Relaxed structures: P63/mmc YCuO2(10-10) on R-3m NaYS2(0001)

2 cells of YCuO2(10-10) on 6 of NaYS2(0001), with [1-210] along [1-100]; the film is strained by +4.7% and −2.6% in the plane and −1.1% along its normal. The learned potential PET-MAD placed the film on the substrate, for up to three pairs of terminations. DFT then relaxed up to 6 Å on each side of the interface, with the rest of the substrate held and the rest of the film rigid, and the same atoms of each slab alone.

The interface (24 Cu, 18 Na, 48 O, 36 S and 42 Y atoms), relaxed in r2SCAN+rVV10:
168
Lattice="-5.9381 -3.4283 0 5.9381 -10.285 0 0 0 50.4" pbc="T T F"
Na 1.95 -10.302 6.604
Na -0.03 -6.873 6.604
Na -2.009 -3.445 6.604
S 0.008 -11.421 8.014
S -1.971 -7.993 8.014
S 1.964 -8.008 7.953
S -3.95 -4.564 8.014
S -0.016 -4.58 7.953
S -1.995 -1.152 7.953
Y -0.023 -9.155 9.532
Y 3.977 -9.134 9.466
Y -2.002 -5.727 9.532
Y 1.997 -5.706 9.466
Y -3.981 -2.298 9.532
Y 0.018 -2.277 9.466
S 2 -10.271 11.007
S 3.936 -6.869 11.009
S 0.021 -6.843 11.007
S -1.959 -3.414 11.007
S 1.956 -3.441 11.009
S -0.023 -0.012 11.009
Na 0 -11.428 12.784
Na -1.979 -8 12.784
Na 1.979 -8 12.784
Na -3.959 -4.571 12.784
Na 0 -4.571 12.784
Na -1.979 -1.143 12.784
S 0 -9.142 14.547
S 3.959 -9.142 14.547
S -1.979 -5.714 14.547
S 1.979 -5.714 14.547
S -3.959 -2.286 14.547
S 0 -2.286 14.547
Y 1.979 -10.285 16.062
Y 0 -6.857 16.062
Y 3.959 -6.857 16.062
Y -1.979 -3.428 16.062
Y 1.979 -3.428 16.062
Y 0 0 16.062
S 0 -11.428 17.577
S -1.979 -8 17.577
S 1.979 -8 17.577
S -3.959 -4.571 17.577
S 0 -4.571 17.577
S -1.979 -1.143 17.577
Na 0 -9.142 19.34
Na 3.959 -9.142 19.34
Na -1.979 -5.714 19.34
Na 1.979 -5.714 19.34
Na -3.959 -2.286 19.34
Na 0 -2.286 19.34
S -1.953 -10.268 21.031
S 2.011 -10.327 21.081
S -3.967 -6.791 21.129
S -0.022 -6.807 21.082
S -5.886 -3.466 21.129
S -1.995 -3.436 21.171
Y 2.016 -7.976 22.506
Y -0.011 -11.462 22.578
Y -2.016 -7.989 22.579
Y -3.954 -4.566 22.734
Y 0.031 -4.541 22.651
Y -1.939 -1.129 22.65
S -0.034 -9.16 23.919
S 3.974 -9.11 24.058
S 2.012 -5.715 24.058
S 0.024 -2.27 24.221
S 2.005 -12.542 24.261
S -1.944 -5.702 24.263
Na 1.852 -10.093 25.323
Na 0.097 -7.061 25.326
Na -1.906 -3.381 25.636
O -0.054 -11.259 27.142
O -1.867 -8.113 27.141
Cu -0.993 -9.705 27.177
O 2.745 -9.626 27.281
O 0.946 -6.507 27.281
Cu 1.9 -8.035 27.473
Y 4.809 -9.551 27.853
Y 2.044 -4.756 27.852
Y -1.065 -6.351 28.05
Y 1.873 -11.445 28.051
O -3.161 -6.216 28.927
O -0.095 -4.437 28.894
O -4.996 -3.042 28.928
Cu -1.003 -2.853 28.948
O -1.923 -1.277 28.895
Cu -4.087 -4.634 28.995
Cu 3.4 -7.168 29.834
Cu 0.429 -8.883 29.891
O 4.34 -8.776 29.905
O 2.48 -5.548 29.905
O 1.359 -10.514 29.978
O -0.517 -7.26 29.978
Y 0.431 -12.35 30.942
Y 3.425 -10.607 30.921
Y -2.57 -7.144 30.942
Y 0.436 -5.424 30.92
O -1.607 -5.334 31.934
Cu -2.531 -3.735 31.939
O -3.456 -2.137 31.934
Cu 0.425 -2.029 31.948
O 1.348 -3.627 31.954
O -0.5 -0.432 31.954
O -0.13 -11.353 32.925
Cu -1.054 -9.739 32.926
O 2.839 -9.639 32.925
O -1.979 -8.124 32.925
Cu 1.915 -8.024 32.926
O 0.99 -6.41 32.925
Y 1.916 -11.454 33.937
Y 4.885 -9.74 33.937
Y -1.054 -6.311 33.937
Y 1.915 -4.596 33.937
O -3.1 -6.209 34.95
Cu -4.022 -4.595 34.948
O -0.13 -4.495 34.95
O -4.947 -2.982 34.95
Cu -1.053 -2.881 34.948
O -1.978 -1.268 34.95
O 1.355 -10.496 35.941
Cu 0.431 -8.882 35.941
O 4.324 -8.782 35.941
O -0.494 -7.267 35.941
Cu 3.4 -7.167 35.941
O 2.475 -5.553 35.941
Y 0.431 -12.311 36.953
Y 3.401 -10.597 36.953
Y -2.538 -7.168 36.953
Y 0.431 -5.454 36.953
O -1.615 -5.352 37.965
Cu -2.538 -3.738 37.963
O 1.354 -3.638 37.965
O -3.462 -2.125 37.965
Cu 0.431 -2.024 37.963
O -0.493 -0.41 37.965
O -0.13 -11.353 38.956
Cu -1.054 -9.739 38.957
O 2.839 -9.639 38.956
O -1.979 -8.124 38.956
Cu 1.915 -8.024 38.957
O 0.99 -6.41 38.956
Y 1.893 -11.422 39.971
Y 4.862 -9.707 39.971
Y -1.031 -6.343 39.971
Y 1.938 -4.628 39.971
O -3.09 -6.206 40.948
O -0.121 -4.492 40.948
O -4.957 -2.985 40.947
O -1.988 -1.271 40.947
Cu -4.022 -4.595 40.985
Cu -1.054 -2.881 40.985
Cu 0.434 -8.879 41.891
Cu 3.403 -7.165 41.891
O 1.353 -10.483 41.997
O 4.322 -8.769 41.997
O -0.491 -7.278 41.999
O 2.478 -5.564 41.999
Y 0.519 -12.471 42.953
Y 3.488 -10.757 42.953
Y -2.628 -7.007 42.952
Y 0.341 -5.292 42.952
Cu -2.536 -3.736 43.734
Cu 0.433 -2.022 43.734
O -1.629 -5.31 43.81
O 1.34 -3.596 43.81
O -3.449 -2.167 43.811
O -0.48 -0.453 43.811

The strained slab of P63/mmc YCuO2(10-10) alone (24 Cu, 48 O and 24 Y atoms), relaxed in r2SCAN+rVV10:
96
Lattice="-5.9381 -3.4283 0 5.9381 -10.285 0 0 0 30.24" pbc="T T F"
O -0.13 -11.301 6.751
Cu -1.037 -9.728 6.82
O 2.839 -9.586 6.751
O -1.945 -8.155 6.751
Cu 1.932 -8.013 6.82
O 1.024 -6.441 6.751
Y 1.823 -11.255 7.631
Y 4.792 -9.541 7.631
Y -0.929 -6.486 7.63
Y 2.04 -4.772 7.63
O -3.08 -6.188 8.565
O -0.111 -4.474 8.565
O -4.933 -2.983 8.565
O -1.964 -1.268 8.565
Cu -4.007 -4.585 8.652
Cu -1.037 -2.871 8.652
O 1.375 -10.481 9.641
Cu 0.447 -8.871 9.614
O 4.344 -8.766 9.641
O -0.481 -7.261 9.641
Cu 3.416 -7.157 9.614
O 2.488 -5.547 9.641
Y 0.476 -12.353 10.6
Y 3.445 -10.639 10.6
Y -2.552 -7.103 10.6
Y 0.417 -5.389 10.6
O -1.6 -5.323 11.621
Cu -2.522 -3.729 11.615
O 1.369 -3.608 11.621
O -3.444 -2.135 11.621
Cu 0.447 -2.015 11.615
O -0.475 -0.421 11.621
O -0.113 -11.343 12.595
Cu -1.038 -9.729 12.595
O 2.856 -9.629 12.595
O -1.963 -8.114 12.594
Cu 1.931 -8.014 12.595
O 1.007 -6.4 12.594
Y 1.932 -11.444 13.607
Y 4.901 -9.73 13.607
Y -1.038 -6.301 13.606
Y 1.931 -4.587 13.606
O -3.083 -6.199 14.619
Cu -4.006 -4.585 14.617
O -0.114 -4.485 14.619
O -4.93 -2.972 14.619
Cu -1.037 -2.871 14.617
O -1.961 -1.257 14.619
O 1.371 -10.486 15.61
Cu 0.447 -8.871 15.611
O 4.34 -8.772 15.61
O -0.478 -7.257 15.61
Cu 3.416 -7.157 15.611
O 2.491 -5.543 15.61
Y 0.448 -12.301 16.622
Y 3.417 -10.587 16.622
Y -2.522 -7.158 16.622
Y 0.447 -5.444 16.622
O -1.599 -5.342 17.634
Cu -2.522 -3.728 17.632
O 1.37 -3.628 17.634
O -3.446 -2.115 17.634
Cu 0.447 -2.014 17.632
O -0.477 -0.4 17.634
O -0.113 -11.343 18.625
Cu -1.038 -9.729 18.626
O 2.856 -9.629 18.625
O -1.963 -8.114 18.625
Cu 1.931 -8.014 18.626
O 1.007 -6.4 18.625
Y 1.909 -11.412 19.64
Y 4.878 -9.697 19.64
Y -1.015 -6.332 19.64
Y 1.954 -4.618 19.64
O -3.074 -6.196 20.617
O -0.105 -4.482 20.617
O -4.94 -2.975 20.616
O -1.971 -1.261 20.616
Cu -4.006 -4.585 20.654
Cu -1.037 -2.871 20.654
Cu 0.45 -8.869 21.561
Cu 3.419 -7.155 21.561
O 1.369 -10.473 21.667
O 4.338 -8.759 21.667
O -0.475 -7.268 21.668
O 2.494 -5.554 21.668
Y 0.536 -12.461 22.622
Y 3.505 -10.747 22.622
Y -2.611 -6.997 22.622
Y 0.358 -5.282 22.622
Cu -2.519 -3.726 23.403
Cu 0.45 -2.012 23.403
O -1.612 -5.3 23.479
O 1.357 -3.586 23.479
O -3.433 -2.158 23.48
O -0.464 -0.443 23.48
